Relaxed structures from a DFT study of atomic P adsorbed on Co(0001)

They can include metastable forms and reference structures, such as a clean host or a free molecule. Learned potentials proposed many of the starting structures, and made any amorphous part.

A slab (Co64P, net moment 102.9 μB), relaxed in rev-vdW-DF2 with the first 32 atoms held:
65
Lattice="9.913 0 0 -4.9565 8.5849 0 0 0 20" pbc="T T F"
Co 0 1.431 6
Co 2.478 1.431 6
Co 4.957 1.431 6
Co 7.435 1.431 6
Co -1.239 3.577 6
Co 1.239 3.577 6
Co 3.717 3.577 6
Co 6.196 3.577 6
Co -2.478 5.723 6
Co 0 5.723 6
Co 2.478 5.723 6
Co 4.957 5.723 6
Co -3.717 7.87 6
Co -1.239 7.87 6
Co 1.239 7.87 6
Co 3.717 7.87 6
Co 1.239 0.715 8.001
Co 3.717 0.715 8.001
Co 6.196 0.715 8.001
Co 8.674 0.715 8.001
Co 0 2.862 8.001
Co 2.478 2.862 8.001
Co 4.957 2.862 8.001
Co 7.435 2.862 8.001
Co -1.239 5.008 8.001
Co 1.239 5.008 8.001
Co 3.717 5.008 8.001
Co 6.196 5.008 8.001
Co -2.478 7.154 8.001
Co 0 7.154 8.001
Co 2.478 7.154 8.001
Co 4.957 7.154 8.001
Co 0.004 1.424 10.049
Co 2.483 1.427 10.039
Co 4.961 1.424 10.037
Co 7.439 1.428 10.037
Co -1.226 3.571 10.034
Co 1.236 3.571 10.034
Co 3.72 3.574 10.037
Co 6.203 3.575 10.037
Co -2.472 5.729 10.036
Co 2.482 5.727 10.034
Co 4.961 5.72 10.039
Co -1.242 7.861 10.035
Co 1.251 7.861 10.033
Co 3.725 7.868 10.049
Co 0.005 5.721 10.054
Co -3.715 7.867 10.051
Co 1.246 0.716 11.986
Co 3.719 0.717 11.978
Co 6.2 0.717 11.975
Co 8.672 0.716 11.984
Co 0.002 2.852 11.989
Co 2.483 2.857 11.976
Co 4.96 2.86 11.977
Co 7.435 2.856 11.975
Co -1.302 4.965 12.011
Co 1.303 4.97 12.009
Co 3.722 5.005 11.976
Co 6.195 5.005 11.977
Co 4.96 7.147 11.986
Co -2.48 7.155 11.991
Co 0.006 7.228 12.011
Co 2.487 7.155 11.989
P -0.004 5.725 13.572

A slab (Co64P, net moment 103.2 μB), relaxed in rev-vdW-DF2 with the first 32 atoms held:
65
Lattice="9.913 0 0 -4.9565 8.5849 0 0 0 20" pbc="T T F"
Co 0 1.431 6
Co 2.478 1.431 6
Co 4.957 1.431 6
Co 7.435 1.431 6
Co -1.239 3.577 6
Co 1.239 3.577 6
Co 3.717 3.577 6
Co 6.196 3.577 6
Co -2.478 5.723 6
Co 0 5.723 6
Co 2.478 5.723 6
Co 4.957 5.723 6
Co -3.717 7.87 6
Co -1.239 7.87 6
Co 1.239 7.87 6
Co 3.717 7.87 6
Co 1.239 0.715 8.001
Co 3.717 0.715 8.001
Co 6.196 0.715 8.001
Co 8.674 0.715 8.001
Co 0 2.862 8.001
Co 2.478 2.862 8.001
Co 4.957 2.862 8.001
Co 7.435 2.862 8.001
Co -1.239 5.008 8.001
Co 1.239 5.008 8.001
Co 3.717 5.008 8.001
Co 6.196 5.008 8.001
Co -2.478 7.154 8.001
Co 0 7.154 8.001
Co 2.478 7.154 8.001
Co 4.957 7.154 8.001
Co 0.005 1.428 10.038
Co 2.484 1.42 10.02
Co 4.962 1.427 10.039
Co 7.44 1.427 10.04
Co -1.235 3.574 10.039
Co 6.202 3.574 10.039
Co -2.473 5.721 10.044
Co 0 5.723 10.022
Co 4.969 5.723 10.02
Co -3.712 7.866 10.041
Co -1.234 7.866 10.044
Co 1.244 7.867 10.039
Co 3.722 7.867 10.038
Co 1.246 3.576 10.053
Co 3.721 3.575 10.053
Co 2.482 5.717 10.053
Co 1.244 0.716 11.973
Co 3.721 0.716 11.977
Co 6.199 0.713 11.977
Co 8.678 0.713 11.978
Co 2.479 2.825 12.022
Co -0.004 2.856 11.993
Co 4.965 2.857 11.993
Co 7.438 2.86 11.977
Co -1.232 5.005 11.976
Co 1.216 5.021 12.025
Co 3.749 5.026 12.022
Co 6.197 5.005 11.977
Co 0.006 7.15 11.976
Co 4.958 7.15 11.973
Co -2.474 7.152 11.986
Co 2.482 7.16 11.993
P 2.493 4.284 13.638
